Relaxed structures from a DFT study of these cases:
- a 2-atom Sb cluster on Si(111), with one H on each top Si atom
- a single Sb adatom on Si(111), with one H on each top Si atom
- a 3-atom Sb cluster on Si(111), with one H on each top Si atom
- a 4-atom Sb cluster on Si(111), with one H on each top Si atom
- a 5-atom Sb cluster on Si(111), with one H on each top Si atom
- a 6-atom Sb cluster on Si(111), with one H on each top Si atom

They can include metastable forms and reference structures, such as a clean host or a free molecule. Learned potentials proposed many of the starting structures, and made any amorphous part.

A slab (H18Sb2Si54), relaxed in PBEsol with the first 27 atoms held:
74
Lattice="11.531 0 0 -5.7655 9.9861 0 0 0 28.5" pbc="T T F"
H 1.922 1.11 2
H 5.766 1.11 2
H 9.609 1.11 2
H 0 4.438 2
H 3.844 4.438 2
H 7.687 4.438 2
H -1.922 7.767 2
H 1.922 7.767 2
H 5.766 7.767 2
Si 1.922 1.11 3.496
Si 5.766 1.11 3.496
Si 9.609 1.11 3.496
Si 0 4.438 3.496
Si 3.844 4.438 3.496
Si 7.687 4.438 3.496
Si -1.922 7.767 3.496
Si 1.922 7.767 3.496
Si 5.766 7.767 3.496
Si 0 0 4.28
Si 3.844 0 4.28
Si 7.687 0 4.28
Si -1.922 3.329 4.28
Si 1.922 3.329 4.28
Si 5.766 3.329 4.28
Si -3.844 6.657 4.28
Si 0 6.657 4.28
Si 3.844 6.657 4.28
Si 0 0 6.625
Si 3.844 0 6.626
Si 7.687 -0.001 6.626
Si -1.921 3.328 6.624
Si 1.921 3.329 6.625
Si 5.766 3.329 6.625
Si -3.844 6.657 6.625
Si 0 6.659 6.626
Si 3.844 6.657 6.625
Si 0 2.219 7.409
Si 3.843 2.22 7.407
Si 7.688 2.219 7.406
Si -1.922 5.547 7.405
Si 1.922 5.548 7.407
Si 5.766 5.548 7.408
Si -3.844 8.877 7.408
Si 0 8.877 7.415
Si 3.844 8.877 7.407
Si 0.001 2.218 9.758
Si 3.842 2.22 9.754
Si 7.688 2.22 9.753
Si -1.921 5.546 9.751
Si 1.922 5.548 9.754
Si 5.766 5.548 9.756
Si -3.844 8.877 9.755
Si 0 8.877 9.766
Si 3.844 8.876 9.755
Si 1.923 1.109 10.516
Si 5.765 1.116 10.511
Si 9.608 1.109 10.513
Si 0 4.439 10.513
Si 3.843 4.439 10.513
Si 7.688 4.439 10.512
Si -1.925 7.762 10.511
Si 1.925 7.765 10.516
Si 5.766 7.767 10.514
H 1.927 1.108 12.023
H 5.762 1.123 12.022
H 9.605 1.109 12.02
H -0.002 4.443 12.02
H 3.842 4.437 12.02
H 7.691 4.438 12.019
H -1.927 7.759 12.021
H 1.929 7.761 12.024
H 5.766 7.768 12.02
Sb -0.349 9.085 14.285
Sb -2.307 9.212 15.808

A slab (H18Sb2Si54), relaxed in rev-vdW-DF2 with the first 27 atoms held:
74
Lattice="11.531 0 0 -5.7655 9.9861 0 0 0 28.5" pbc="T T F"
H 1.922 1.11 2
H 5.766 1.11 2
H 9.609 1.11 2
H 0 4.438 2
H 3.844 4.438 2
H 7.687 4.438 2
H -1.922 7.767 2
H 1.922 7.767 2
H 5.766 7.767 2
Si 1.922 1.11 3.496
Si 5.766 1.11 3.496
Si 9.609 1.11 3.496
Si 0 4.438 3.496
Si 3.844 4.438 3.496
Si 7.687 4.438 3.496
Si -1.922 7.767 3.496
Si 1.922 7.767 3.496
Si 5.766 7.767 3.496
Si 0 0 4.28
Si 3.844 0 4.28
Si 7.687 0 4.28
Si -1.922 3.329 4.28
Si 1.922 3.329 4.28
Si 5.766 3.329 4.28
Si -3.844 6.657 4.28
Si 0 6.657 4.28
Si 3.844 6.657 4.28
Si -0.001 0 6.637
Si 3.842 0.001 6.637
Si 7.687 0 6.636
Si -1.922 3.328 6.632
Si 1.921 3.33 6.636
Si 5.764 3.33 6.636
Si -3.845 6.659 6.636
Si 0 6.659 6.636
Si 3.843 6.658 6.637
Si -0.002 2.22 7.428
Si 3.842 2.221 7.431
Si 7.688 2.22 7.427
Si -1.922 5.546 7.423
Si 1.921 5.549 7.434
Si 5.765 5.549 7.434
Si -3.845 8.878 7.435
Si -0.001 8.878 7.433
Si 3.843 8.877 7.434
Si -0.003 2.22 9.784
Si 3.84 2.222 9.788
Si 7.689 2.222 9.782
Si -1.923 5.542 9.777
Si 1.921 5.549 9.793
Si 5.764 5.549 9.792
Si -3.846 8.879 9.794
Si -0.001 8.878 9.792
Si 3.843 8.877 9.793
Si 5.766 1.117 10.549
Si -1.924 7.757 10.545
Si 1.917 1.114 10.558
Si 9.608 1.112 10.558
Si -0.002 4.438 10.557
Si 3.843 4.44 10.563
Si 7.688 4.439 10.557
Si 1.92 7.769 10.564
Si 5.765 7.768 10.566
H 1.909 1.126 12.063
H 5.773 1.126 12.057
H 9.607 1.116 12.065
H -0.011 4.439 12.063
H 3.844 4.436 12.069
H 7.696 4.438 12.063
H -1.92 7.736 12.053
H 1.917 7.771 12.071
H 5.767 7.767 12.072
Sb -1.07 9.381 14.459
Sb 2.429 0.1 15.264

A slab (H18Sb3Si54, net moment 1 μB), relaxed in r2SCAN+rVV10 with the first 27 atoms held:
75
Lattice="11.531 0 0 -5.7655 9.9861 0 0 0 28.5" pbc="T T F"
H 1.922 1.11 2
H 5.766 1.11 2
H 9.609 1.11 2
H 0 4.438 2
H 3.844 4.438 2
H 7.687 4.438 2
H -1.922 7.767 2
H 1.922 7.767 2
H 5.766 7.767 2
Si 1.922 1.11 3.496
Si 5.766 1.11 3.496
Si 9.609 1.11 3.496
Si 0 4.438 3.496
Si 3.844 4.438 3.496
Si 7.687 4.438 3.496
Si -1.922 7.767 3.496
Si 1.922 7.767 3.496
Si 5.766 7.767 3.496
Si 0 0 4.28
Si 3.844 0 4.28
Si 7.687 0 4.28
Si -1.922 3.329 4.28
Si 1.922 3.329 4.28
Si 5.766 3.329 4.28
Si -3.844 6.657 4.28
Si 0 6.657 4.28
Si 3.844 6.657 4.28
Si 0 0.001 6.626
Si 7.685 -0.001 6.632
Si -1.922 3.329 6.629
Si 1.921 3.328 6.626
Si 5.766 3.329 6.63
Si -3.844 6.657 6.63
Si -0.001 6.66 6.632
Si 3.843 6.657 6.629
Si -1.92 9.985 6.631
Si 0 2.219 7.408
Si 3.842 2.22 7.407
Si 7.687 2.22 7.411
Si -1.922 5.548 7.411
Si 1.92 5.545 7.405
Si 5.765 5.548 7.413
Si -3.845 8.877 7.407
Si -0.001 8.877 7.426
Si 3.845 8.879 7.406
Si 0 2.219 9.76
Si 3.841 2.222 9.757
Si 7.688 2.22 9.764
Si -1.922 5.546 9.764
Si 1.921 5.543 9.755
Si 5.764 5.549 9.766
Si -3.847 8.878 9.757
Si -0.001 8.878 9.786
Si 3.846 8.88 9.756
Si 1.922 1.11 10.517
Si 5.762 1.12 10.521
Si 9.61 1.111 10.52
Si 0 4.437 10.52
Si 3.841 4.439 10.519
Si 7.686 4.439 10.522
Si -1.932 7.764 10.519
Si 1.932 7.761 10.506
Si 5.763 7.769 10.52
H 1.925 1.108 12.014
H 9.617 1.112 12.016
H 5.753 1.154 12.017
H 0.002 4.431 12.016
H 3.834 4.438 12.016
H 7.688 4.438 12.018
H 1.973 7.735 12.004
H -1.965 7.755 12.016
H 5.761 7.775 12.016
Sb 0.693 6.821 14.537
Sb 2.04 9.344 14.502
Sb -0.655 9.163 14.583

A slab (H18Sb3Si54, net moment 1 μB), relaxed in r2SCAN+rVV10 with the first 27 atoms held:
75
Lattice="11.531 0 0 -5.7655 9.9861 0 0 0 28.5" pbc="T T F"
H 1.922 1.11 2
H 5.766 1.11 2
H 9.609 1.11 2
H 0 4.438 2
H 3.844 4.438 2
H 7.687 4.438 2
H -1.922 7.767 2
H 1.922 7.767 2
H 5.766 7.767 2
Si 1.922 1.11 3.496
Si 5.766 1.11 3.496
Si 9.609 1.11 3.496
Si 0 4.438 3.496
Si 3.844 4.438 3.496
Si 7.687 4.438 3.496
Si -1.922 7.767 3.496
Si 1.922 7.767 3.496
Si 5.766 7.767 3.496
Si 0 0 4.28
Si 3.844 0 4.28
Si 7.687 0 4.28
Si -1.922 3.329 4.28
Si 1.922 3.329 4.28
Si 5.766 3.329 4.28
Si -3.844 6.657 4.28
Si 0 6.657 4.28
Si 3.844 6.657 4.28
Si -0.001 0.003 6.631
Si 3.844 0 6.63
Si 7.686 0.001 6.63
Si -1.921 3.328 6.631
Si 1.919 3.327 6.631
Si 5.766 3.329 6.629
Si -3.845 6.658 6.627
Si 0 6.658 6.629
Si 3.845 6.657 6.626
Si -0.002 2.219 7.424
Si 3.843 2.22 7.41
Si 7.686 2.22 7.412
Si -1.925 5.549 7.407
Si 1.924 5.549 7.405
Si 5.765 5.549 7.409
Si -3.845 8.876 7.407
Si -0.001 8.877 7.413
Si 3.843 8.875 7.407
Si -0.004 2.22 9.784
Si 3.846 2.222 9.763
Si 7.686 2.22 9.766
Si 5.766 5.549 9.762
Si -1.927 5.551 9.757
Si 1.926 5.55 9.754
Si -3.844 8.875 9.758
Si -0.001 8.877 9.766
Si 3.842 8.875 9.757
Si 1.927 1.106 10.515
Si 5.764 1.11 10.523
Si 9.601 1.102 10.524
Si 3.844 4.441 10.52
Si 7.686 4.44 10.521
Si 0 4.452 10.505
Si -1.924 7.767 10.52
Si 1.922 7.766 10.519
Si 5.764 7.769 10.518
H 1.949 1.086 12.013
H 5.763 1.113 12.019
H 9.581 1.076 12.019
H 3.845 4.444 12.017
H 7.681 4.446 12.017
H 0.006 4.5 12.003
H -1.928 7.762 12.016
H 1.926 7.76 12.016
H 5.764 7.774 12.014
Sb -1.377 3.535 14.444
Sb 0.455 1.557 14.615
Sb 1.425 4.083 14.588

A slab (H18Sb3Si54, net moment 1 μB), relaxed in r2SCAN+rVV10 with the first 27 atoms held:
75
Lattice="11.531 0 0 -5.7655 9.9861 0 0 0 28.5" pbc="T T F"
H 1.922 1.11 2
H 5.766 1.11 2
H 9.609 1.11 2
H 0 4.438 2
H 3.844 4.438 2
H 7.687 4.438 2
H -1.922 7.767 2
H 1.922 7.767 2
H 5.766 7.767 2
Si 1.922 1.11 3.496
Si 5.766 1.11 3.496
Si 9.609 1.11 3.496
Si 0 4.438 3.496
Si 3.844 4.438 3.496
Si 7.687 4.438 3.496
Si -1.922 7.767 3.496
Si 1.922 7.767 3.496
Si 5.766 7.767 3.496
Si 0 0 4.28
Si 3.844 0 4.28
Si 7.687 0 4.28
Si -1.922 3.329 4.28
Si 1.922 3.329 4.28
Si 5.766 3.329 4.28
Si -3.844 6.657 4.28
Si 0 6.657 4.28
Si 3.844 6.657 4.28
Si 0 0 6.63
Si 3.843 0.001 6.63
Si 7.687 0 6.629
Si -1.921 3.33 6.627
Si 1.922 3.329 6.63
Si 5.764 3.329 6.631
Si -3.845 6.658 6.63
Si 0 6.656 6.627
Si 3.844 6.658 6.631
Si -0.001 2.22 7.41
Si 3.841 2.22 7.415
Si 7.689 2.222 7.406
Si -1.922 5.548 7.408
Si 1.921 5.549 7.411
Si 5.765 5.548 7.414
Si -3.844 8.877 7.413
Si -0.001 8.874 7.405
Si 3.843 8.877 7.413
Si -0.002 2.22 9.763
Si 3.841 2.221 9.769
Si 7.691 2.223 9.755
Si -1.922 5.548 9.759
Si 1.921 5.549 9.764
Si 5.765 5.548 9.768
Si -3.844 8.877 9.767
Si -0.001 8.872 9.754
Si 3.842 8.877 9.766
Si 1.917 1.111 10.524
Si 5.77 1.107 10.492
Si 9.606 1.111 10.521
Si -0.002 4.439 10.52
Si 3.841 4.441 10.525
Si 7.689 4.44 10.519
Si -1.922 7.766 10.52
Si 1.919 7.769 10.521
Si 5.764 7.768 10.524
H 1.905 1.114 12.02
H 5.785 1.096 11.988
H 9.6 1.115 12.018
H -0.003 4.439 12.016
H 3.833 4.448 12.021
H 7.698 4.439 12.016
H -1.916 7.76 12.016
H 1.912 7.773 12.018
H 5.764 7.768 12.02
Sb 4.278 0.336 14.414
Sb 5.76 2.783 14.409
Sb 6.694 0.549 15.613

A slab (H18Sb3Si54, net moment 1 μB), relaxed in r2SCAN+rVV10 with the first 27 atoms held:
75
Lattice="11.531 0 0 -5.7655 9.9861 0 0 0 28.5" pbc="T T F"
H 1.922 1.11 2
H 5.766 1.11 2
H 9.609 1.11 2
H 0 4.438 2
H 3.844 4.438 2
H 7.687 4.438 2
H -1.922 7.767 2
H 1.922 7.767 2
H 5.766 7.767 2
Si 1.922 1.11 3.496
Si 5.766 1.11 3.496
Si 9.609 1.11 3.496
Si 0 4.438 3.496
Si 3.844 4.438 3.496
Si 7.687 4.438 3.496
Si -1.922 7.767 3.496
Si 1.922 7.767 3.496
Si 5.766 7.767 3.496
Si 0 0 4.28
Si 3.844 0 4.28
Si 7.687 0 4.28
Si -1.922 3.329 4.28
Si 1.922 3.329 4.28
Si 5.766 3.329 4.28
Si -3.844 6.657 4.28
Si 0 6.657 4.28
Si 3.844 6.657 4.28
Si 0.001 0.001 6.627
Si 3.844 0 6.63
Si 7.686 0 6.631
Si -1.923 3.329 6.63
Si 1.921 3.327 6.626
Si 5.766 3.329 6.63
Si -3.844 6.657 6.63
Si -0.001 6.659 6.631
Si 3.844 6.657 6.629
Si -0.001 2.22 7.408
Si 3.842 2.22 7.408
Si 7.687 2.219 7.414
Si -1.922 5.548 7.414
Si 1.921 5.545 7.405
Si 5.765 5.548 7.413
Si -3.845 8.877 7.409
Si -0.001 8.877 7.419
Si 3.845 8.879 7.406
Si 0 2.22 9.759
Si 3.841 2.221 9.76
Si 7.686 2.22 9.768
Si -1.923 5.549 9.768
Si 1.921 5.543 9.754
Si 5.764 5.549 9.766
Si -3.846 8.878 9.761
Si -0.002 8.878 9.775
Si 3.847 8.88 9.756
Si 1.92 1.111 10.518
Si 5.76 1.115 10.523
Si 9.61 1.111 10.52
Si 0 4.438 10.519
Si 3.841 4.439 10.52
Si 7.686 4.439 10.524
Si -1.928 7.769 10.524
Si 1.929 7.763 10.498
Si 5.764 7.769 10.52
H 1.921 1.111 12.014
H 5.746 1.13 12.019
H 9.62 1.11 12.016
H 0.006 4.431 12.016
H 3.834 4.441 12.016
H 7.686 4.439 12.02
H 1.952 7.745 11.994
H -1.947 7.772 12.02
H 5.759 7.773 12.017
Sb 0.354 7.045 14.392
Sb 1.769 9.53 14.376
Sb 2.662 7.38 15.758

A slab (H18Sb3Si54, net moment 1 μB), relaxed in r2SCAN+rVV10 with the first 27 atoms held:
75
Lattice="11.531 0 0 -5.7655 9.9861 0 0 0 28.5" pbc="T T F"
H 1.922 1.11 2
H 5.766 1.11 2
H 9.609 1.11 2
H 0 4.438 2
H 3.844 4.438 2
H 7.687 4.438 2
H -1.922 7.767 2
H 1.922 7.767 2
H 5.766 7.767 2
Si 1.922 1.11 3.496
Si 5.766 1.11 3.496
Si 9.609 1.11 3.496
Si 0 4.438 3.496
Si 3.844 4.438 3.496
Si 7.687 4.438 3.496
Si -1.922 7.767 3.496
Si 1.922 7.767 3.496
Si 5.766 7.767 3.496
Si 0 0 4.28
Si 3.844 0 4.28
Si 7.687 0 4.28
Si -1.922 3.329 4.28
Si 1.922 3.329 4.28
Si 5.766 3.329 4.28
Si -3.844 6.657 4.28
Si 0 6.657 4.28
Si 3.844 6.657 4.28
Si 3.848 0.002 6.619
Si 7.689 0.001 6.628
Si -1.922 3.328 6.629
Si 1.922 3.329 6.628
Si 5.768 3.33 6.63
Si 0.001 6.656 6.628
Si 3.845 6.656 6.633
Si 7.686 6.653 6.628
Si 5.764 9.984 6.627
Si 0.001 2.217 7.409
Si 3.845 2.219 7.405
Si 7.689 2.22 7.418
Si -1.921 5.548 7.412
Si 1.922 5.548 7.418
Si 5.765 5.545 7.426
Si -3.837 8.877 7.391
Si 0.001 8.877 7.403
Si 3.842 8.875 7.418
Si -3.822 8.883 9.731
Si 0.003 2.215 9.758
Si 3.846 2.227 9.753
Si 7.688 2.221 9.772
Si -1.921 5.548 9.762
Si 1.922 5.548 9.774
Si 5.764 5.547 9.786
Si 0.014 8.876 9.751
Si 3.843 8.876 9.773
Si 1.929 1.107 10.512
Si 5.763 1.109 10.52
Si 9.612 1.11 10.528
Si -0.003 4.431 10.524
Si 3.838 4.44 10.546
Si 7.692 4.44 10.536
Si -1.911 7.771 10.513
Si 1.927 7.764 10.546
Si 5.789 7.782 10.497
H 1.925 1.08 12.007
H 5.753 1.103 12.015
H 9.619 1.11 12.025
H -0.023 4.404 12.018
H 7.71 4.442 12.031
H -1.924 7.783 12.009
H 5.837 7.816 11.996
Sb 3.568 4.152 13.118
Sb 1.676 7.946 13.137
H 0.801 6.469 13.152
H 5.207 3.669 13.298
Sb 4.118 6.772 13.975

A slab (H18Sb3Si54, net moment 1 μB), relaxed in PBEsol with the first 27 atoms held:
75
Lattice="11.531 0 0 -5.7655 9.9861 0 0 0 28.5" pbc="T T F"
H 1.922 1.11 2
H 5.766 1.11 2
H 9.609 1.11 2
H 0 4.438 2
H 3.844 4.438 2
H 7.687 4.438 2
H -1.922 7.767 2
H 1.922 7.767 2
H 5.766 7.767 2
Si 1.922 1.11 3.496
Si 5.766 1.11 3.496
Si 9.609 1.11 3.496
Si 0 4.438 3.496
Si 3.844 4.438 3.496
Si 7.687 4.438 3.496
Si -1.922 7.767 3.496
Si 1.922 7.767 3.496
Si 5.766 7.767 3.496
Si 0 0 4.28
Si 3.844 0 4.28
Si 7.687 0 4.28
Si -1.922 3.329 4.28
Si 1.922 3.329 4.28
Si 5.766 3.329 4.28
Si -3.844 6.657 4.28
Si 0 6.657 4.28
Si 3.844 6.657 4.28
Si -0.002 0.002 6.626
Si 3.845 0.001 6.626
Si 7.687 0 6.625
Si -1.922 3.328 6.626
Si 1.918 3.327 6.627
Si 5.766 3.33 6.625
Si -3.844 6.657 6.624
Si 0.001 6.657 6.625
Si 3.846 6.656 6.623
Si -0.004 2.218 7.419
Si 3.843 2.22 7.406
Si 7.687 2.219 7.408
Si -1.923 5.549 7.404
Si 1.925 5.548 7.401
Si 5.766 5.548 7.41
Si -3.845 8.877 7.403
Si 0 8.876 7.408
Si 3.843 8.874 7.403
Si 1.928 5.551 9.746
Si 3.842 8.874 9.75
Si -0.009 2.223 9.773
Si 3.85 2.226 9.755
Si 7.687 2.22 9.756
Si -1.923 5.55 9.751
Si 5.767 5.547 9.76
Si -3.844 8.871 9.751
Si 0.001 8.876 9.756
Si 1.926 1.109 10.49
Si 5.766 1.109 10.513
Si 9.601 1.102 10.518
Si 3.843 4.443 10.519
Si 7.69 4.438 10.516
Si 0.005 4.452 10.504
Si -1.921 7.767 10.511
Si 1.923 7.765 10.512
Si 5.763 7.768 10.511
H 1.934 1.095 12.02
H 5.765 1.111 12.021
H 9.584 1.085 12.027
H 3.818 4.441 12.03
H 7.694 4.437 12.024
H 0.006 4.482 12.024
H -1.926 7.766 12.018
H 1.925 7.758 12.019
H 5.765 7.775 12.019
Sb -0.922 3.167 14.18
Sb 1.165 1.498 14.39
Sb 1.702 4.163 14.552

A slab (H18Sb3Si54, net moment 1 μB), relaxed in rev-vdW-DF2 with the first 27 atoms held:
75
Lattice="11.531 0 0 -5.7655 9.9861 0 0 0 28.5" pbc="T T F"
H 1.922 1.11 2
H 5.766 1.11 2
H 9.609 1.11 2
H 0 4.438 2
H 3.844 4.438 2
H 7.687 4.438 2
H -1.922 7.767 2
H 1.922 7.767 2
H 5.766 7.767 2
Si 1.922 1.11 3.496
Si 5.766 1.11 3.496
Si 9.609 1.11 3.496
Si 0 4.438 3.496
Si 3.844 4.438 3.496
Si 7.687 4.438 3.496
Si -1.922 7.767 3.496
Si 1.922 7.767 3.496
Si 5.766 7.767 3.496
Si 0 0 4.28
Si 3.844 0 4.28
Si 7.687 0 4.28
Si -1.922 3.329 4.28
Si 1.922 3.329 4.28
Si 5.766 3.329 4.28
Si -3.844 6.657 4.28
Si 0 6.657 4.28
Si 3.844 6.657 4.28
Si -0.001 0.002 6.638
Si 3.844 0 6.637
Si 7.686 0 6.637
Si -1.922 3.328 6.638
Si 1.919 3.327 6.638
Si 5.766 3.329 6.636
Si 0 6.658 6.637
Si 3.845 6.657 6.633
Si 7.686 6.658 6.633
Si -0.002 2.219 7.443
Si 3.843 2.22 7.431
Si 7.686 2.22 7.433
Si -1.925 5.549 7.427
Si 1.925 5.549 7.425
Si 5.766 5.549 7.43
Si -3.844 8.876 7.427
Si 0 8.876 7.434
Si 3.843 8.875 7.426
Si -0.005 2.22 9.808
Si 3.846 2.222 9.789
Si 7.685 2.22 9.791
Si 5.765 5.549 9.787
Si -1.926 5.551 9.782
Si 1.927 5.551 9.78
Si -3.844 8.873 9.784
Si -0.001 8.876 9.793
Si 3.842 8.873 9.782
Si 1.926 1.105 10.55
Si 0.001 4.452 10.542
Si 5.764 1.109 10.562
Si 9.601 1.101 10.559
Si 3.844 4.441 10.559
Si 7.686 4.44 10.559
Si -1.923 7.766 10.559
Si 1.922 7.765 10.559
Si 5.764 7.768 10.556
H 0.01 4.498 12.05
H 1.946 1.085 12.059
H 5.763 1.112 12.068
H 9.581 1.076 12.064
H 3.843 4.442 12.065
H 7.683 4.445 12.066
H -1.928 7.762 12.066
H 1.926 7.759 12.065
H 5.764 7.773 12.063
Sb -1.36 3.526 14.461
Sb 0.488 1.549 14.644
Sb 1.458 4.089 14.61

A slab (H18Sb3Si54, net moment 1 μB), relaxed in PBEsol with the first 27 atoms held:
75
Lattice="11.531 0 0 -5.7655 9.9861 0 0 0 28.5" pbc="T T F"
H 1.922 1.11 2
H 5.766 1.11 2
H 9.609 1.11 2
H 0 4.438 2
H 3.844 4.438 2
H 7.687 4.438 2
H -1.922 7.767 2
H 1.922 7.767 2
H 5.766 7.767 2
Si 1.922 1.11 3.496
Si 5.766 1.11 3.496
Si 9.609 1.11 3.496
Si 0 4.438 3.496
Si 3.844 4.438 3.496
Si 7.687 4.438 3.496
Si -1.922 7.767 3.496
Si 1.922 7.767 3.496
Si 5.766 7.767 3.496
Si 0 0 4.28
Si 3.844 0 4.28
Si 7.687 0 4.28
Si -1.922 3.329 4.28
Si 1.922 3.329 4.28
Si 5.766 3.329 4.28
Si -3.844 6.657 4.28
Si 0 6.657 4.28
Si 3.844 6.657 4.28
Si 0 0 6.626
Si 3.843 0 6.625
Si 7.688 0 6.625
Si -1.92 3.33 6.624
Si 1.921 3.329 6.625
Si 5.765 3.329 6.625
Si -3.844 6.657 6.626
Si 0 6.655 6.625
Si 3.844 6.657 6.626
Si 0 2.219 7.409
Si 3.842 2.22 7.406
Si 7.689 2.22 7.403
Si -1.922 5.548 7.41
Si 1.922 5.548 7.409
Si 5.766 5.548 7.409
Si -3.843 8.877 7.409
Si 0 8.874 7.403
Si 3.844 8.877 7.408
Si 7.691 2.221 9.749
Si 0 8.872 9.749
Si -0.001 2.219 9.757
Si 3.839 2.222 9.753
Si -1.922 5.548 9.759
Si 1.922 5.548 9.758
Si 5.766 5.547 9.757
Si -3.843 8.877 9.757
Si 3.843 8.877 9.755
Si 1.922 1.109 10.515
Si 5.765 1.109 10.487
Si 9.608 1.109 10.513
Si 0 4.438 10.515
Si 3.844 4.439 10.516
Si 7.687 4.437 10.516
Si -1.921 7.768 10.516
Si 1.921 7.768 10.513
Si 5.765 7.767 10.513
H 1.927 1.108 12.025
H 5.752 1.117 12.006
H 9.603 1.111 12.021
H 0.001 4.438 12.022
H 3.848 4.434 12.025
H 7.679 4.424 12.026
H -1.914 7.781 12.026
H 1.918 7.772 12.021
H 5.765 7.768 12.021
Sb 4.325 0.306 14.237
Sb 5.793 2.745 14.237
Sb 6.655 0.565 15.569

A slab (H18Sb3Si54, net moment 1 μB), relaxed in rev-vdW-DF2 with the first 27 atoms held:
75
Lattice="11.531 0 0 -5.7655 9.9861 0 0 0 28.5" pbc="T T F"
H 1.922 1.11 2
H 5.766 1.11 2
H 9.609 1.11 2
H 0 4.438 2
H 3.844 4.438 2
H 7.687 4.438 2
H -1.922 7.767 2
H 1.922 7.767 2
H 5.766 7.767 2
Si 1.922 1.11 3.496
Si 5.766 1.11 3.496
Si 9.609 1.11 3.496
Si 0 4.438 3.496
Si 3.844 4.438 3.496
Si 7.687 4.438 3.496
Si -1.922 7.767 3.496
Si 1.922 7.767 3.496
Si 5.766 7.767 3.496
Si 0 0 4.28
Si 3.844 0 4.28
Si 7.687 0 4.28
Si -1.922 3.329 4.28
Si 1.922 3.329 4.28
Si 5.766 3.329 4.28
Si -3.844 6.657 4.28
Si 0 6.657 4.28
Si 3.844 6.657 4.28
Si -0.001 0 6.637
Si 3.842 0.001 6.637
Si 7.687 0 6.636
Si -1.921 3.33 6.634
Si 1.921 3.33 6.637
Si 5.764 3.33 6.637
Si -3.845 6.658 6.637
Si 0 6.656 6.633
Si 3.844 6.658 6.638
Si -0.001 2.22 7.431
Si 3.841 2.221 7.433
Si 7.69 2.222 7.425
Si -1.922 5.548 7.428
Si 1.921 5.549 7.432
Si 5.765 5.548 7.434
Si -3.844 8.877 7.434
Si -0.001 8.873 7.425
Si 3.843 8.877 7.433
Si -0.003 2.22 9.789
Si 3.838 2.222 9.792
Si 7.691 2.224 9.781
Si -1.922 5.548 9.785
Si 1.92 5.55 9.79
Si 5.764 5.548 9.794
Si -3.845 8.877 9.793
Si -0.002 8.871 9.78
Si 3.842 8.878 9.793
Si 5.768 1.108 10.526
Si 1.917 1.111 10.561
Si 9.606 1.111 10.56
Si -0.002 4.439 10.559
Si 3.841 4.441 10.562
Si 7.689 4.44 10.557
Si -1.922 7.766 10.558
Si 1.919 7.769 10.56
Si 5.764 7.768 10.562
H 5.776 1.102 12.032
H 1.907 1.115 12.067
H 9.6 1.115 12.067
H -0.004 4.44 12.065
H 3.834 4.447 12.068
H 7.696 4.438 12.065
H -1.916 7.761 12.065
H 1.912 7.774 12.067
H 5.764 7.768 12.069
Sb 4.303 0.304 14.438
Sb 5.792 2.77 14.436
Sb 6.729 0.524 15.642

A slab (H18Sb4Si54), relaxed in r2SCAN+rVV10 with the first 27 atoms held:
76
Lattice="11.531 0 0 -5.7655 9.9861 0 0 0 28.5" pbc="T T F"
H 1.922 1.11 2
H 5.766 1.11 2
H 9.609 1.11 2
H 0 4.438 2
H 3.844 4.438 2
H 7.687 4.438 2
H -1.922 7.767 2
H 1.922 7.767 2
H 5.766 7.767 2
Si 1.922 1.11 3.496
Si 5.766 1.11 3.496
Si 9.609 1.11 3.496
Si 0 4.438 3.496
Si 3.844 4.438 3.496
Si 7.687 4.438 3.496
Si -1.922 7.767 3.496
Si 1.922 7.767 3.496
Si 5.766 7.767 3.496
Si 0 0 4.28
Si 3.844 0 4.28
Si 7.687 0 4.28
Si -1.922 3.329 4.28
Si 1.922 3.329 4.28
Si 5.766 3.329 4.28
Si -3.844 6.657 4.28
Si 0 6.657 4.28
Si 3.844 6.657 4.28
Si 0.001 -0.001 6.628
Si 3.845 -0.001 6.629
Si 1.923 3.327 6.629
Si 5.767 3.328 6.629
Si 9.609 3.324 6.625
Si 0.002 6.657 6.627
Si 3.845 6.657 6.628
Si 7.685 6.656 6.624
Si 1.924 9.985 6.628
Si 0 2.219 7.413
Si 3.847 2.219 7.415
Si 7.688 2.217 7.415
Si -1.924 5.544 7.396
Si 1.924 5.547 7.412
Si 5.765 5.546 7.415
Si -3.843 8.873 7.411
Si 0.002 8.876 7.413
Si 3.846 8.876 7.416
Si -1.926 5.541 9.738
Si 0.002 2.219 9.763
Si 3.849 2.217 9.767
Si 7.69 2.215 9.767
Si 1.924 5.547 9.762
Si 5.766 5.546 9.767
Si -3.84 8.869 9.76
Si 0.003 8.873 9.763
Si 3.848 8.876 9.769
Si 1.925 1.104 10.508
Si 5.768 1.105 10.53
Si 9.614 1.109 10.529
Si -0.005 4.443 10.508
Si 3.844 4.436 10.528
Si 7.69 4.436 10.52
Si -1.917 7.752 10.506
Si 1.925 7.765 10.526
Si 5.769 7.764 10.529
H 1.924 1.097 12.003
H 5.77 1.103 12.027
H 9.618 1.109 12.026
H 3.844 4.439 12.025
H 7.705 4.444 12.016
H -0.028 4.469 12.002
H -1.911 7.721 12.001
H 1.922 7.763 12.022
H 5.775 7.768 12.026
Sb 1.151 2.87 14.444
Sb -2.594 9.669 14.432
Sb 3.806 2.317 14.996
Sb 0.606 0.288 15.278
